Relaxed structures: P63/mmc MoS2(0001) on R-3m NaRhO2(0001)

2 cells of MoS2(0001) on 2 of NaRhO2(0001), with [11-20] along [11-20]; the film is strained by −2.0% and −2.0% in the plane and +1.6% along its normal. The learned potential PET-MAD placed the film on the substrate, for up to three pairs of terminations. DFT then relaxed up to 6 Å on each side of the interface, with the rest of the substrate held and the rest of the film rigid, and the same atoms of each slab alone.

The interface (8 Mo, 8 Na, 16 O, 8 Rh and 16 S atoms), relaxed in r2SCAN+rVV10:
56
Lattice="-1.5554 2.694 0 -4.6662 -2.694 0 0 0 57.6" pbc="T T F"
Na -4.691 0.88 6.807
O -6.211 0.005 8.143
O -3.122 -0.007 8.09
Rh -1.547 -0.892 9.116
Rh -4.673 -0.901 9.164
O -3.097 -1.787 10.185
O -1.571 0.89 10.171
Na -6.219 0 11.654
Na -3.108 -0.002 11.66
O -4.666 -0.898 13.145
O -1.555 -0.898 13.145
Rh -3.111 -1.796 14.174
Rh -1.555 0.898 14.174
O -3.111 0 15.202
O 0 0 15.202
Na -4.666 -0.898 16.7
Na -1.555 -0.898 16.7
O -3.111 -1.796 18.197
O -1.555 0.898 18.197
Rh -3.111 0 19.226
Rh 0 0 19.226
O -4.666 -0.898 20.254
O -1.555 -0.898 20.254
Na -3.11 -1.794 21.757
Na -1.555 0.899 21.758
O -4.655 -2.685 23.264
O -3.119 -0.003 23.257
Rh -4.672 -0.899 24.298
Rh -1.548 -0.891 24.27
O -3.099 -1.787 25.286
O -1.562 0.896 25.25
Na -3.097 0.01 26.659
S -4.665 -0.898 28.999
S -3.115 1.793 28.998
Mo -4.669 0.895 30.585
Mo -1.556 0.897 30.58
S -4.668 -0.9 32.165
S -3.111 1.795 32.165
S -4.664 0.896 35.265
S -1.553 0.896 35.265
Mo -4.663 -0.899 36.84
Mo -3.107 1.795 36.84
S -4.663 0.897 38.414
S -1.552 0.897 38.414
S -4.661 -0.898 41.563
S -3.106 1.796 41.563
Mo -4.662 0.898 43.138
Mo -1.551 0.898 43.138
S -4.662 -0.899 44.712
S -3.107 1.795 44.712
S -4.669 0.896 47.76
S -1.558 0.896 47.76
Mo -4.667 -0.9 49.333
Mo -3.111 1.794 49.333
S -4.668 0.896 50.907
S -1.557 0.896 50.907

The strained slab of P63/mmc MoS2(0001) alone (8 Mo and 16 S atoms), relaxed in r2SCAN+rVV10:
24
Lattice="-1.5554 2.694 0 -4.6662 -2.694 0 0 0 35.84" pbc="T T F"
S -4.659 -0.902 7.001
S -3.103 1.793 7.002
Mo -4.659 0.893 8.575
Mo -1.548 0.893 8.575
S -4.659 -0.901 10.148
S -3.103 1.793 10.148
S -4.662 0.891 13.196
S -1.551 0.891 13.196
Mo -4.661 -0.905 14.771
Mo -3.106 1.79 14.771
S -4.662 0.892 16.346
S -1.551 0.892 16.346
S -4.66 -0.903 19.494
S -3.104 1.791 19.494
Mo -4.66 0.893 21.069
Mo -1.549 0.893 21.069
S -4.661 -0.904 22.643
S -3.106 1.79 22.643
S -4.667 0.891 25.691
S -1.556 0.891 25.691
Mo -4.665 -0.905 27.265
Mo -3.11 1.789 27.265
S -4.667 0.891 28.839
S -1.556 0.891 28.839
